Relaxed surfaces of Pd2InSn (Fm-3m)

Miller indices refer to the conventional cell with roughly a = 6.6 Å. A slab's termination, or an adsorbate's site, needn't be the most stable one. Unless it was free, the lattice is the bulk crystal's, which may come from another functional.

A (110) slab (7 In, 14 Pd and 7 Sn atoms), relaxed in r2SCAN:
28
Lattice="4.6583 0 0 0 6.5878 0 0 0 28.3149" pbc="T T F"
Sn 0 0 7.044
In 0 3.294 7.002
Pd 2.329 1.635 7.312
Pd 2.329 4.953 7.312
Sn 2.329 3.294 9.442
In 2.329 0 9.488
Pd 0 1.625 9.557
Pd 0 4.962 9.557
Sn 0 0 11.834
Pd 2.329 1.652 11.843
In 0 3.294 11.82
Pd 2.329 4.936 11.843
In 2.329 0 14.157
Pd 0 1.645 14.157
Sn 2.329 3.294 14.157
Pd 0 4.943 14.157
Sn 0 0 16.481
Pd 2.329 1.652 16.472
In 0 3.294 16.495
Pd 2.329 4.936 16.472
In 2.329 0 18.827
Pd 0 1.625 18.758
Pd 0 4.962 18.758
Sn 2.329 3.294 18.873
Pd 2.329 1.635 21.003
Pd 2.329 4.953 21.003
Sn 0 0 21.27
In 0 3.294 21.313

A (111) slab (8 In, 16 Pd and 8 Sn atoms), relaxed in r2SCAN:
32
Lattice="4.6583 0 0 0 8.0684 0 0 0 29.5539" pbc="T T F"
Sn 0 8.013 7.205
Pd 2.329 6.755 8.288
Pd 0 2.556 8.405
In 0 5.261 8.673
In 2.329 1.35 8.837
Pd 2.329 4.006 9.938
Pd 0 8.035 10.158
Sn 2.329 6.673 10.929
Sn 0 2.696 10.991
Pd 2.329 1.357 11.879
Pd 0 5.351 11.912
In 2.329 4.057 12.839
In 0 8.032 12.86
Pd 0 2.686 13.787
Pd 2.329 6.727 13.931
Sn 2.329 1.374 14.774
Sn 0 5.349 14.78
Pd 0 8.065 15.623
Pd 2.329 4.037 15.767
In 0 2.667 16.715
In 2.329 6.76 16.694
Pd 2.329 1.373 17.642
Pd 0 5.366 17.675
Sn 0 0.05 18.625
Sn 2.329 4.028 18.563
Pd 2.329 6.757 19.396
Pd 0 2.718 19.616
In 0 5.374 20.717
In 2.329 1.462 20.881
Pd 2.329 4.168 21.149
Pd 0 8.037 21.266
Sn 2.329 6.779 22.348

A (331) slab (14 In, 28 Pd and 14 Sn atoms), relaxed in r2SCAN with the first 22 atoms held:
56
Lattice="9.3166 0 0 2.3291 10.1525 0 0 0 24.9194" pbc="T T F"
Pd 2.329 5.878 10.571
Pd 6.987 5.878 10.571
In 4.658 4.275 10.948
In 9.317 4.275 10.948
Pd 2.329 2.672 11.326
Pd 6.987 2.672 11.326
Sn 4.658 1.069 11.704
Sn 9.317 1.069 11.704
Pd 4.658 9.618 12.082
Pd 9.317 9.618 12.082
In 2.329 8.015 12.46
In 6.987 8.015 12.46
Pd 4.658 6.412 12.838
Pd 9.317 6.412 12.838
Sn 2.329 4.809 13.215
Sn 6.987 4.809 13.215
Pd 4.658 3.206 13.593
Pd 9.317 3.206 13.593
In 2.329 1.603 13.971
In 6.987 1.603 13.971
Pd 0 0 14.349
Pd 4.658 0 14.349
Sn 2.339 10.066 7.19
In 2.33 6.791 7.691
In 6.995 7.078 7.751
Pd 4.534 8.354 7.827
Pd 9.451 8.367 7.832
Sn 2.318 3.755 8.537
Sn 6.999 3.785 8.542
Pd 4.688 5.405 8.493
Pd 9.291 5.421 8.499
In 6.912 0.644 9.045
In 2.413 0.617 9.069
Pd 9.321 2.188 9.131
Pd 4.656 2.263 9.206
Pd 6.999 9.218 9.828
Pd 2.335 9.183 9.908
Sn 4.66 7.5 10.262
Sn 9.314 7.512 10.265
Sn 4.656 8.53 14.657
Sn 9.319 8.519 14.655
Pd 6.982 6.847 15.012
Pd 2.318 6.812 15.092
Pd 2.332 3.615 15.713
Pd 6.983 3.689 15.789
In 9.392 5.234 15.874
In 4.575 5.261 15.85
Pd 2.299 0.473 16.427
Pd 7.013 0.457 16.42
Sn 4.669 2.122 16.383
Sn 9.305 2.092 16.377
Pd 4.782 7.677 17.092
Pd 9.182 7.663 17.088
In 2.322 8.952 17.168
In 6.986 9.239 17.228
Sn 6.978 5.964 17.73

A (211) slab (8 In, 16 Pd and 8 Sn atoms), relaxed in r2SCAN:
32
Lattice="4.6583 0 0 0 11.4104 0 0 0 23.7531" pbc="T T F"
In 0 1.611 7.059
Sn 0 7.291 7.099
Pd 0 4.505 7.512
Pd 0 10.288 7.523
In 2.329 9.132 8.132
Sn 2.329 3.448 8.266
Pd 2.329 6.266 8.499
Pd 2.329 0.55 8.577
In 0 5.63 9.905
Pd 0 8.492 9.905
Sn 0 11.33 9.922
Pd 0 2.838 10.046
In 2.329 1.891 11.116
Sn 2.329 7.585 11.058
Pd 2.329 4.725 11.27
Pd 2.329 10.408 11.261
Pd 0 1.002 12.492
Pd 0 6.686 12.483
In 0 9.519 12.637
Sn 0 3.825 12.695
Pd 2.329 8.573 13.708
Sn 2.329 0.081 13.831
Pd 2.329 2.919 13.848
In 2.329 5.78 13.848
Pd 0 10.861 15.177
Pd 0 5.144 15.255
Sn 0 7.963 15.487
In 0 2.278 15.622
Pd 2.329 1.123 16.23
Pd 2.329 6.906 16.241
Sn 2.329 4.119 16.654
In 2.329 9.799 16.694
